Relaxed structures from a DFT study of an O vacancy in amorphous In-Ga-Zn oxide (In:Ga:Zn = 1:2:1)

They can include metastable forms and reference structures, such as a clean host or a free molecule. Learned potentials proposed many of the starting structures, and made any amorphous part.

A periodic cell (Ga36In18O98Zn18, charge +2), relaxed in HSE06:
170
Lattice="12.9681 0 0 0 12.9681 0 0 0 12.9681" pbc="T T T"
In 8.534 12.764 0.032
Ga 11.389 8.386 0.083
O 12.94 1.474 0.159
Ga 1.234 6.366 0.229
O 2.727 7.649 0.222
O 11.502 10.259 0.322
Ga 5.568 10.638 0.318
O 12.74 5.061 0.46
O 5.25 5.185 0.488
O 6.674 12.16 0.567
Zn 2.619 3.559 0.679
Ga 8.579 9.701 0.728
O 0.004 7.779 0.811
O 9.66 8.192 0.761
O 6.758 9.378 0.937
In 11.078 1.424 1.003
O 3.376 1.831 1.21
O 7.715 3.621 1.183
Ga 9.172 6.436 1.218
O 4.406 11.779 1.217
Ga 1.486 1.152 1.276
O 2.319 5.303 1.285
Zn 3.867 6.45 1.298
O 1.727 10.271 1.404
O 9.089 1.037 1.602
Ga 6.548 4.958 1.765
O 7.461 6.543 1.806
Ga 12.836 4.168 2.05
Ga 0.744 8.925 2.065
Ga 11.164 10.965 2.059
O 1.134 2.796 2.188
O 11.287 3.135 2.208
O 9.306 10.681 2.191
Ga 5.885 12.642 2.242
O 11.629 12.687 2.225
O 6.273 1.476 2.418
Ga 7.931 2.205 2.389
O 10.415 5.888 2.383
Zn 6.361 8.079 2.375
In 2.857 11.558 2.647
O 1.297 12.875 2.626
O 4.589 7.454 2.773
Zn 4.4 1.909 2.851
O 12.145 9.637 2.929
O 1.65 7.926 3.302
O 4.351 0.002 3.504
O 6.238 4.58 3.512
O 0.397 4.806 3.741
O 6.781 11.809 3.667
Ga 12.771 0.152 3.771
O 3.636 3.33 3.831
Ga 3.402 8.332 3.839
Ga 10.642 2.901 3.91
O 8.775 2.951 3.86
O 7.295 8.742 3.939
O 3.603 10.173 3.942
Ga 10.597 6.083 4.137
In 8.351 10.57 4.139
In 1.657 3.133 4.221
Zn 0.652 6.648 4.3
O 11.441 1.384 4.465
Ga 4.874 4.248 4.738
O 11.77 7.369 4.736
Ga 11.667 9.302 4.684
O 1.131 1.22 4.824
O 12.211 11.752 4.903
O 10.982 4.409 4.967
In 7.747 4.232 5.143
O 9.92 9.597 5.145
In 5.422 12.277 5.129
O 9.063 6.367 5.173
Ga 7.562 7.518 5.217
O 6.037 3.05 5.614
O 3.313 8.175 5.697
O 6.674 6.013 5.809
Zn 10.944 0.15 5.889
Zn 3.068 10.091 5.882
Ga 2.037 0.391 6.112
O 4.061 5.165 6.132
O 1.812 11.51 6.128
O 12.734 9.411 6.191
O 8.316 11.318 6.249
O 1.518 3.629 6.294
In 12.601 4.493 6.334
O 0.815 6.362 6.271
O 3.851 0.408 6.354
O 9.421 1.196 6.619
O 4.921 10.71 6.604
Ga 0.044 11.192 6.632
Zn 2.73 6.65 6.667
O 7.672 8.502 6.786
Ga 9.122 9.697 6.904
O 8.829 4.107 6.983
O 6.177 0.161 7.093
Ga 5.471 5.791 7.191
In 12.385 7.622 7.175
In 9.408 6.234 7.275
Ga 9.999 2.69 7.43
O 11.853 2.796 7.447
Zn 5.917 9.167 7.385
O 11.631 12.129 7.407
In 5.554 2.403 7.466
O 10.297 8.156 7.626
Ga 4.607 12.256 7.635
O 1.193 0.696 7.749
O 11.438 5.68 7.664
In 8.177 12.909 7.676
Ga 2.484 3.933 7.82
O 5.242 7.386 8.013
O 6.026 4.428 8.232
O 3.727 2.655 8.358
O 2.706 5.683 8.42
Ga 0.138 1.988 8.609
O 0.903 10.945 8.605
O 9.205 10.329 8.683
O 7.074 1.937 8.84
Zn 10.678 11.702 8.931
Ga 1.857 12.437 9.026
O 1.238 3.395 9.145
O 3.669 11.886 9.092
In 7.775 3.982 9.167
O 12.776 8.214 9.17
O 9.735 3.044 9.275
Zn 10.788 4.731 9.319
O 8.993 5.757 9.299
O 9.32 0.013 9.449
O 6.006 9.472 9.44
In 10.399 8.616 9.709
Ga 5.489 7.731 9.812
Ga 0.343 9.87 9.94
O 12.282 1.472 10.194
Ga 2.977 5.971 10.213
O 1.964 0.763 10.276
In 7.839 10.317 10.308
O 11.449 10.396 10.278
Zn 4.859 10.922 10.263
O 6.538 11.952 10.294
In 3.246 2.491 10.415
O 3.734 7.652 10.436
Zn 12.769 6.771 10.511
In 6.578 1.021 10.618
In 10.211 1.509 10.674
O 11.988 4.952 10.702
O 8.6 8.431 10.66
O 4.064 4.597 10.806
O 6.364 6.59 10.923
Zn 0.654 4.024 11.018
Zn 8.36 6.586 11.078
O 7.134 3.968 11.23
O 1.437 6.041 11.266
O 1.586 9.657 11.278
O 4.737 1.367 11.356
O 11.325 7.703 11.391
O 0.112 11.939 11.46
Ga 0.634 0.779 11.553
Ga 5.638 5.04 11.643
O 8.157 1.515 11.806
Ga 3.082 8.734 11.815
O 1.911 2.959 11.922
O 4.48 10.014 11.935
Ga 11.389 11.419 11.863
O 8.791 10.794 12.208
O 10.518 0.015 12.255
O 10.245 2.943 12.338
Ga 8.439 3.43 12.469
Zn 11.094 4.749 12.454
O 9.205 5.493 12.55
Zn 1.409 11.112 12.69
Zn 3.929 0.486 12.848
O 2.088 12.925 12.858

A periodic cell (Ga36In18O98Zn18), relaxed in r2SCAN:
170
Lattice="12.9681 0 0 0 12.9681 0 0 0 12.9681" pbc="T T T"
In 8.556 12.861 0.037
Ga 5.79 10.779 0.103
Ga 1.187 6.322 0.245
Ga 11.39 8.391 0.162
O 2.583 7.688 0.342
O 5.187 4.937 0.43
O 11.58 10.234 0.425
Zn 3.431 3.982 0.492
O 12.798 4.914 0.459
O 2.164 12.924 0.591
Ga 1.722 1.797 0.672
O 6.82 9.316 0.682
Ga 8.609 9.822 0.736
O 9.635 8.237 0.76
In 11.218 1.497 0.885
O 12.938 7.685 0.902
O 3.682 2.111 1.005
O 4.663 11.901 1.118
O 7.177 11.861 1.086
O 7.746 3.657 1.186
Ga 9.107 6.494 1.15
O 2.299 5.296 1.365
O 1.714 10.354 1.52
O 9.255 1.115 1.606
O 7.339 6.578 1.567
Ga 6.508 4.966 1.716
Zn 3.406 6.748 1.856
O 11.928 12.67 1.916
Ga 0.096 4.092 2.123
Ga 0.811 8.887 2.068
O 1.141 2.561 2.24
O 11.421 3.115 2.22
Zn 6.363 8.167 2.213
Ga 11.232 10.956 2.231
O 10.343 5.878 2.299
O 9.39 10.649 2.254
Ga 6.011 12.628 2.328
O 6.392 1.486 2.412
Ga 8.042 2.23 2.375
In 2.741 11.894 2.544
Zn 4.526 2.055 2.751
O 4.604 7.718 2.899
O 12.23 9.509 2.935
O 4.296 0.184 3.347
O 1.836 7.893 3.268
O 6.271 4.819 3.519
O 3.658 3.486 3.679
Ga 12.46 12.96 3.682
O 0.572 4.721 3.831
O 7.305 8.729 3.813
O 6.666 11.749 3.838
Ga 10.719 2.851 3.9
O 8.841 2.965 3.867
O 1.303 12.824 3.872
Ga 10.643 6.11 4.041
Ga 3.458 8.652 3.997
O 3.578 10.511 4.051
In 8.352 10.585 4.123
Zn 0.738 6.647 4.286
O 11.36 11.498 4.304
In 1.808 2.749 4.369
O 11.439 1.281 4.546
Ga 4.845 4.388 4.673
O 11.841 7.355 4.693
Ga 11.58 9.39 4.676
O 11.017 4.417 4.88
In 5.044 12.158 5.033
In 7.784 4.323 5.087
O 9.101 6.37 5.059
O 9.782 9.308 5.117
Ga 7.662 7.626 5.183
O 6.009 3.251 5.585
Zn 10.465 12.713 5.733
Ga 1.922 0.375 5.8
O 3.254 8.368 5.817
O 4.157 5.442 6.019
O 6.94 6.125 6.075
Zn 3.002 10.268 6.101
O 8.714 11.486 6.15
In 12.671 4.556 6.191
O 1.574 11.493 6.208
O 0.865 6.449 6.272
O 12.584 9.465 6.25
O 3.676 0.121 6.372
O 1.551 3.667 6.425
O 6.109 0.421 6.647
O 9.415 1.173 6.644
Zn 2.76 6.705 6.693
O 7.588 8.72 6.693
O 4.921 10.684 6.7
O 8.84 4.086 6.938
Ga 9.152 9.725 6.891
Ga 0.048 11.068 7.066
Ga 5.524 5.847 7.221
In 9.352 6.207 7.221
In 12.331 7.615 7.17
O 11.507 12.023 7.281
In 5.516 2.422 7.385
Ga 10.04 2.684 7.357
O 11.878 2.877 7.351
Zn 5.853 9.167 7.453
In 7.974 0.029 7.613
O 11.431 5.673 7.611
O 10.227 8.133 7.64
O 1.178 0.72 7.67
Ga 4.939 12.271 7.738
Ga 2.416 3.892 7.992
O 5.178 7.404 8.095
O 5.953 4.438 8.268
O 3.706 2.608 8.409
Ga 0.096 2.001 8.47
O 2.675 5.671 8.467
O 9.162 10.321 8.678
O 7.032 1.935 8.805
O 0.871 11.012 8.789
Zn 10.556 11.777 8.889
O 6.481 12.112 8.917
Ga 1.972 12.536 8.925
In 7.762 3.949 9.108
O 3.708 11.95 9.082
O 9.752 3.06 9.211
O 12.745 8.252 9.197
Zn 10.806 4.758 9.303
O 8.983 5.756 9.286
O 1.228 3.254 9.357
O 5.897 9.508 9.522
O 9.142 12.924 9.514
In 10.332 8.642 9.733
O 12.06 1.254 9.869
Ga 5.398 7.781 9.904
Ga 0.247 9.904 10.111
Ga 2.945 5.97 10.257
In 7.734 10.415 10.254
O 11.369 10.448 10.268
O 1.873 0.631 10.442
Zn 4.734 10.94 10.36
In 6.551 0.683 10.462
In 3.217 2.373 10.471
Zn 12.733 6.767 10.516
O 3.645 7.658 10.545
In 10.037 1.51 10.612
O 11.993 4.919 10.731
O 8.512 8.489 10.667
O 4.019 4.57 10.85
O 6.32 6.615 10.954
Zn 8.324 6.62 11.041
Ga 0.206 0.663 11.24
O 7.161 4.022 11.18
O 4.713 1.16 11.277
Zn 0.639 3.972 11.282
O 1.398 6.006 11.308
O 11.332 7.745 11.431
O 1.451 9.672 11.455
O 6.419 11.617 11.454
Ga 5.646 5.024 11.585
O 12.909 11.884 11.642
O 8.019 1.501 11.753
Ga 2.996 8.779 11.938
O 4.329 10.03 12.027
Ga 11.099 11.318 11.957
O 10.553 0.134 12.22
O 2.122 3.07 12.154
O 9.119 10.864 12.19
O 10.197 2.963 12.283
Ga 8.403 3.461 12.438
Zn 11.072 4.768 12.502
O 9.208 5.522 12.497
O 12.965 1.741 12.709
Zn 4.059 0.439 12.942
Zn 1.245 11.239 12.866

A periodic cell (Ga36In18O98Zn18), relaxed in HSE06:
170
Lattice="12.9681 0 0 0 12.9681 0 0 0 12.9681" pbc="T T T"
In 8.56 12.864 0.029
Ga 5.803 10.779 0.091
Ga 11.389 8.403 0.167
Ga 1.184 6.329 0.25
O 2.577 7.702 0.312
O 5.203 4.934 0.411
O 11.566 10.242 0.442
Zn 3.436 3.99 0.475
O 12.793 4.931 0.482
O 2.178 12.93 0.599
Ga 1.728 1.799 0.676
O 6.828 9.327 0.699
O 9.64 8.242 0.77
Ga 8.616 9.83 0.75
In 11.216 1.492 0.883
O 12.939 7.701 0.903
O 3.687 2.123 1.002
O 4.686 11.903 1.1
O 7.192 11.867 1.075
O 7.735 3.638 1.167
Ga 9.101 6.503 1.161
O 2.319 5.315 1.344
O 1.708 10.362 1.524
O 9.247 1.136 1.578
O 7.336 6.571 1.591
Ga 6.512 4.956 1.703
Zn 3.406 6.788 1.825
O 11.891 12.678 1.927
Ga 0.096 4.083 2.127
Ga 0.799 8.905 2.076
O 1.153 2.569 2.238
O 11.426 3.103 2.22
Zn 6.369 8.172 2.232
O 10.293 5.883 2.347
O 9.381 10.64 2.28
Ga 11.216 10.962 2.252
Ga 6.022 12.613 2.323
O 6.401 1.468 2.431
Ga 8.037 2.233 2.378
In 2.729 11.89 2.552
Zn 4.524 2.039 2.752
O 4.596 7.735 2.897
O 12.225 9.523 2.949
O 4.299 0.159 3.332
O 1.824 7.9 3.262
O 6.254 4.739 3.489
O 3.654 3.444 3.718
Ga 12.448 12.964 3.682
O 0.572 4.717 3.827
O 7.322 8.726 3.833
O 6.666 11.739 3.841
Ga 10.719 2.861 3.898
O 8.84 2.982 3.862
O 1.282 12.788 3.854
Ga 3.443 8.653 3.995
O 3.568 10.508 4.046
Ga 10.629 6.114 4.074
In 8.347 10.576 4.141
Zn 0.725 6.643 4.278
O 11.347 11.508 4.306
In 1.799 2.738 4.384
O 11.432 1.29 4.541
Ga 4.842 4.375 4.677
O 11.833 7.361 4.69
Ga 11.575 9.383 4.686
O 11.032 4.42 4.888
In 5.05 12.166 5.025
In 7.765 4.311 5.094
O 9.112 6.38 5.135
O 9.786 9.325 5.142
Ga 7.657 7.613 5.195
O 6.005 3.252 5.604
Zn 10.46 12.717 5.74
Ga 1.916 0.381 5.786
O 3.233 8.373 5.81
O 6.834 6.11 5.929
O 4.124 5.405 6.03
Zn 3.005 10.285 6.085
In 12.671 4.558 6.203
O 1.563 11.503 6.211
O 8.687 11.471 6.17
O 0.851 6.454 6.268
O 12.58 9.464 6.257
O 3.67 0.09 6.353
O 1.533 3.674 6.445
O 9.393 1.174 6.643
O 6.093 0.439 6.654
Zn 2.751 6.702 6.685
O 7.604 8.677 6.72
O 4.934 10.689 6.687
O 8.847 4.099 6.93
Ga 9.145 9.715 6.908
Ga 0.043 11.072 7.062
Ga 5.519 5.845 7.185
In 9.425 6.198 7.246
In 12.357 7.628 7.19
O 11.498 12.013 7.28
In 5.524 2.44 7.402
Ga 10.028 2.68 7.353
O 11.864 2.885 7.369
Zn 5.86 9.17 7.444
In 7.954 0.031 7.606
O 11.469 5.678 7.633
O 1.176 0.722 7.676
O 10.257 8.133 7.673
Ga 4.924 12.275 7.722
Ga 2.417 3.898 7.997
O 5.192 7.396 8.075
O 5.989 4.459 8.241
O 3.718 2.63 8.419
Ga 0.097 2.002 8.469
O 2.664 5.673 8.477
O 9.154 10.311 8.696
O 7.02 1.951 8.815
O 0.86 11.019 8.785
Zn 10.545 11.77 8.888
O 6.457 12.132 8.912
Ga 1.965 12.533 8.919
In 7.769 3.955 9.106
O 3.698 11.944 9.067
O 9.742 3.05 9.204
O 12.778 8.253 9.201
Zn 10.82 4.725 9.311
O 8.998 5.744 9.278
O 1.231 3.249 9.355
O 5.915 9.493 9.513
O 9.143 12.944 9.485
In 10.344 8.657 9.748
O 12.064 1.271 9.88
Ga 5.402 7.768 9.881
Ga 0.255 9.905 10.106
Ga 2.949 5.97 10.261
In 7.739 10.381 10.27
O 11.378 10.455 10.274
Zn 4.756 10.939 10.335
O 1.866 0.629 10.435
In 6.547 0.679 10.45
In 3.214 2.355 10.466
Zn 12.737 6.771 10.525
O 3.656 7.655 10.534
In 10.038 1.503 10.6
O 11.995 4.925 10.741
O 8.535 8.482 10.676
O 4.024 4.574 10.848
O 6.325 6.609 10.932
Zn 8.332 6.609 11.041
Ga 0.206 0.668 11.245
O 7.178 4.031 11.172
O 4.714 1.152 11.262
Zn 0.657 3.983 11.264
O 1.404 6.006 11.313
O 11.355 7.781 11.429
O 1.477 9.7 11.433
O 6.448 11.601 11.44
Ga 5.654 5.025 11.572
O 8.009 1.486 11.741
O 12.905 11.894 11.657
Ga 3.009 8.79 11.917
O 4.347 10.031 12.008
Ga 11.105 11.322 11.969
O 2.124 3.054 12.14
O 10.545 0.137 12.21
O 9.129 10.866 12.205
O 10.183 2.957 12.261
Ga 8.389 3.42 12.43
Zn 11.068 4.758 12.507
O 9.219 5.542 12.514
O 12.966 1.728 12.723
Zn 1.266 11.251 12.859
Zn 4.07 0.452 12.951

A periodic cell (Ga36In18O98Zn18), relaxed in r2SCAN:
170
Lattice="12.9681 0 0 0 12.9681 0 0 0 12.9681" pbc="T T T"
In 8.543 12.817 0.014
Ga 11.356 8.321 0.087
Ga 5.789 10.771 0.13
O 0.12 1.632 0.177
Ga 1.167 6.282 0.203
O 2.58 7.624 0.311
O 11.591 10.165 0.336
O 5.059 4.761 0.417
O 12.774 4.886 0.372
Zn 3.166 3.822 0.52
O 2.183 12.754 0.509
O 9.611 8.178 0.713
O 6.809 9.289 0.668
Ga 8.599 9.774 0.7
O 12.916 7.655 0.835
In 11.123 1.492 0.903
O 7.191 11.82 1.111
O 4.679 11.935 1.117
O 3.368 1.989 1.206
O 7.713 3.633 1.169
Ga 9.043 6.441 1.153
Ga 1.524 1.36 1.441
O 2.225 5.274 1.398
O 7.24 6.518 1.442
O 1.714 10.264 1.486
O 9.182 1.081 1.6
Ga 6.417 4.904 1.667
Zn 3.386 6.697 1.839
O 11.735 12.584 1.888
Ga 0.78 8.828 2.026
Ga 12.919 4.202 2.108
Ga 11.215 10.838 2.105
O 11.358 3.093 2.23
Zn 6.359 8.111 2.187
O 9.39 10.573 2.233
O 10.207 5.809 2.335
Ga 6.026 12.606 2.34
O 6.359 1.473 2.386
Ga 8.013 2.23 2.374
In 2.867 11.754 2.445
O 1.078 2.814 2.62
Zn 4.53 2.005 2.771
O 4.593 7.679 2.871
O 12.208 9.469 2.911
O 1.276 0.184 3.053
O 1.846 7.914 3.247
O 4.306 0.128 3.416
O 6.242 4.766 3.48
O 12.78 5.393 3.49
Ga 12.469 12.897 3.57
O 7.376 8.669 3.741
Ga 10.731 2.776 3.932
O 8.847 2.903 3.871
O 3.655 3.299 3.862
O 6.682 11.737 3.858
Ga 10.924 5.987 3.98
Ga 3.468 8.624 3.974
O 3.589 10.479 4.027
In 8.35 10.56 4.106
Zn 0.692 6.865 4.352
O 11.543 11.483 4.417
O 11.536 1.224 4.519
In 1.894 2.356 4.5
Ga 4.877 4.323 4.686
Ga 11.602 9.46 4.7
O 11.782 7.471 4.85
O 11.022 4.251 5.027
O 9.236 6.301 5.014
In 7.865 4.339 5.051
Ga 7.834 7.606 5.118
O 9.787 9.348 5.105
In 5.112 12.21 5.111
O 6.098 3.24 5.577
O 3.221 8.393 5.799
Zn 10.57 12.719 5.765
O 4.213 5.449 5.988
Zn 3.009 10.32 6.041
O 1.552 11.594 6.003
O 7.046 6.133 6.055
Ga 2.025 0.449 6.196
O 8.787 11.512 6.165
O 1.579 3.68 6.251
In 12.662 4.527 6.306
O 0.867 6.412 6.26
O 12.626 9.522 6.286
O 3.771 0.083 6.597
O 9.48 1.192 6.612
O 7.601 8.75 6.603
O 6.194 0.381 6.666
Zn 2.784 6.715 6.656
O 4.934 10.668 6.717
Ga 9.153 9.74 6.885
O 8.85 4.063 6.96
Ga 0.122 11.13 7.041
In 12.296 7.627 7.098
Ga 5.603 5.833 7.174
In 9.359 6.179 7.187
In 5.58 2.396 7.363
Ga 10.086 2.695 7.357
O 11.94 2.813 7.447
Zn 5.878 9.125 7.418
O 11.624 12.125 7.351
In 8.066 0.047 7.629
O 11.437 5.673 7.644
O 10.205 8.129 7.626
Ga 2.461 3.903 7.85
Ga 5.026 12.207 7.832
O 1.225 0.664 7.917
O 5.249 7.371 8.081
O 5.994 4.418 8.222
O 3.727 2.611 8.3
O 2.678 5.677 8.375
Ga 0.127 2 8.642
O 9.181 10.321 8.686
O 1.003 10.954 8.744
O 7.047 1.908 8.822
Zn 10.613 11.727 8.883
O 6.587 12.1 8.953
In 7.774 3.93 9.112
O 12.772 8.212 9.128
O 9.769 3.043 9.221
O 1.296 3.329 9.233
O 3.786 11.93 9.201
Ga 2.028 12.473 9.17
Zn 10.759 4.77 9.316
O 8.966 5.758 9.275
O 5.907 9.484 9.519
O 9.274 12.952 9.481
In 10.309 8.631 9.71
Ga 5.433 7.743 9.897
Ga 0.292 9.817 10.014
O 12.238 1.483 10.203
Ga 2.947 5.973 10.172
O 11.441 10.417 10.248
In 7.731 10.412 10.26
In 3.264 2.478 10.406
Zn 12.732 6.746 10.439
Zn 4.738 10.843 10.434
In 6.527 0.694 10.496
O 3.654 7.661 10.481
O 1.993 0.653 10.593
In 10.112 1.512 10.631
O 8.489 8.474 10.648
O 4.077 4.603 10.678
O 11.998 4.913 10.688
O 6.303 6.596 11.009
Zn 8.303 6.604 11.048
Zn 0.664 4.028 11.186
O 7.143 3.996 11.178
O 1.411 6.054 11.244
O 4.744 1.298 11.34
O 11.304 7.689 11.356
O 1.473 9.638 11.39
Ga 0.413 0.77 11.545
O 6.399 11.609 11.477
Ga 5.609 4.984 11.603
O 12.946 11.959 11.649
O 8.04 1.475 11.74
Ga 3.001 8.715 11.916
Ga 11.166 11.34 11.915
O 2.107 3.144 11.982
O 4.319 9.974 12.095
O 10.548 0.118 12.232
O 9.124 10.84 12.163
O 10.2 2.945 12.306
Ga 8.392 3.437 12.43
Zn 11.052 4.773 12.449
O 9.19 5.487 12.477
Zn 1.252 11.121 12.807
Zn 3.893 0.512 12.874

A periodic cell (Ga36In18O98Zn18), relaxed in HSE06:
170
Lattice="12.9681 0 0 0 12.9681 0 0 0 12.9681" pbc="T T T"
In 8.551 12.82 0.015
Ga 11.357 8.337 0.088
Ga 5.797 10.771 0.125
O 0.122 1.622 0.181
Ga 1.161 6.287 0.205
O 2.571 7.633 0.287
O 5.073 4.76 0.393
O 12.766 4.895 0.379
O 11.576 10.176 0.353
Zn 3.168 3.826 0.506
O 2.196 12.758 0.518
O 9.62 8.181 0.724
O 6.818 9.306 0.694
Ga 8.608 9.778 0.711
O 12.915 7.669 0.832
In 11.124 1.492 0.898
O 7.192 11.837 1.096
O 4.689 11.929 1.117
O 3.365 1.997 1.212
O 7.699 3.614 1.152
Ga 9.037 6.449 1.161
Ga 1.525 1.358 1.45
O 2.233 5.284 1.378
O 7.234 6.515 1.454
O 1.705 10.272 1.493
O 9.178 1.106 1.576
Ga 6.418 4.898 1.652
Zn 3.381 6.723 1.812
O 11.708 12.596 1.898
Ga 0.769 8.84 2.031
Ga 12.916 4.2 2.106
Ga 11.204 10.848 2.128
O 11.36 3.087 2.226
Zn 6.363 8.112 2.209
O 9.382 10.571 2.253
Ga 6.034 12.595 2.343
O 6.369 1.458 2.413
Ga 8.011 2.236 2.38
O 10.12 5.808 2.405
In 2.867 11.75 2.444
O 1.074 2.816 2.631
Zn 4.529 1.988 2.779
O 4.584 7.685 2.869
O 12.201 9.476 2.92
O 1.266 0.175 3.04
O 1.832 7.916 3.242
O 4.316 0.105 3.415
O 6.222 4.699 3.45
O 12.756 5.418 3.452
Ga 12.461 12.913 3.567
O 7.382 8.666 3.771
Ga 10.732 2.791 3.93
O 8.848 2.923 3.871
O 3.659 3.269 3.889
O 6.691 11.73 3.863
Ga 10.92 5.992 4
Ga 3.451 8.62 3.966
O 3.567 10.467 4.009
In 8.346 10.544 4.12
Zn 0.676 6.86 4.344
O 11.541 11.493 4.405
O 11.528 1.236 4.515
In 1.889 2.367 4.511
Ga 4.878 4.31 4.688
Ga 11.602 9.463 4.708
O 11.772 7.473 4.863
O 11.051 4.26 5.028
In 7.851 4.334 5.061
O 9.232 6.308 5.093
Ga 7.808 7.581 5.136
O 9.796 9.376 5.128
In 5.143 12.243 5.117
O 6.098 3.237 5.591
O 3.217 8.39 5.788
Zn 10.568 12.721 5.767
O 6.921 6.112 5.91
O 4.17 5.394 6.008
Zn 3.03 10.33 6.015
O 1.553 11.593 6.011
Ga 2.026 0.443 6.187
O 8.757 11.498 6.188
O 1.558 3.674 6.264
In 12.659 4.526 6.333
O 0.856 6.409 6.254
O 12.638 9.52 6.28
O 3.771 0.063 6.582
O 9.466 1.188 6.618
Zn 2.774 6.713 6.649
O 7.625 8.694 6.642
O 6.186 0.401 6.679
O 4.959 10.678 6.699
Ga 9.15 9.73 6.899
O 8.861 4.078 6.957
Ga 0.126 11.126 7.039
Ga 5.585 5.827 7.144
In 12.321 7.639 7.107
In 9.431 6.18 7.21
O 11.616 12.1 7.341
In 5.591 2.417 7.379
Ga 10.071 2.688 7.361
Zn 5.886 9.124 7.408
O 11.923 2.818 7.467
In 8.055 0.044 7.628
O 11.471 5.68 7.669
O 10.24 8.136 7.657
Ga 2.467 3.908 7.847
Ga 5.018 12.207 7.825
O 1.226 0.664 7.91
O 5.254 7.363 8.061
O 6.026 4.436 8.203
O 3.74 2.628 8.306
O 2.666 5.676 8.381
Ga 0.131 1.996 8.639
O 9.174 10.315 8.702
O 0.993 10.965 8.746
O 7.037 1.924 8.835
Zn 10.607 11.723 8.882
O 6.572 12.117 8.952
In 7.78 3.939 9.112
O 12.81 8.216 9.124
O 9.758 3.036 9.221
O 1.298 3.324 9.223
O 3.778 11.915 9.188
Ga 2.028 12.473 9.161
Zn 10.768 4.743 9.323
O 8.98 5.751 9.265
O 9.282 0.002 9.458
O 5.921 9.469 9.508
In 10.316 8.649 9.724
Ga 5.433 7.731 9.873
Ga 0.298 9.819 10.012
O 12.239 1.482 10.201
Ga 2.949 5.971 10.173
In 7.731 10.387 10.27
O 11.449 10.426 10.253
In 3.268 2.47 10.4
Zn 12.738 6.754 10.441
Zn 4.755 10.835 10.418
In 6.524 0.69 10.487
O 3.663 7.655 10.475
O 1.984 0.655 10.578
In 10.117 1.504 10.622
O 4.084 4.604 10.666
O 11.999 4.922 10.693
O 8.51 8.476 10.661
O 6.309 6.59 10.982
Zn 8.31 6.601 11.048
Zn 0.678 4.04 11.167
O 7.16 4.005 11.172
O 1.416 6.054 11.244
O 4.741 1.282 11.323
O 11.328 7.728 11.351
O 1.495 9.658 11.373
Ga 0.414 0.771 11.543
O 6.416 11.59 11.465
Ga 5.617 4.984 11.586
O 8.028 1.457 11.735
O 12.944 11.966 11.666
Ga 3.01 8.72 11.9
Ga 11.172 11.344 11.927
O 2.118 3.143 11.961
O 4.333 9.971 12.084
O 10.544 0.122 12.225
O 9.129 10.845 12.178
O 10.186 2.937 12.287
Ga 8.375 3.39 12.424
Zn 11.045 4.763 12.444
O 9.202 5.508 12.492
Zn 1.27 11.129 12.805
Zn 3.904 0.523 12.889
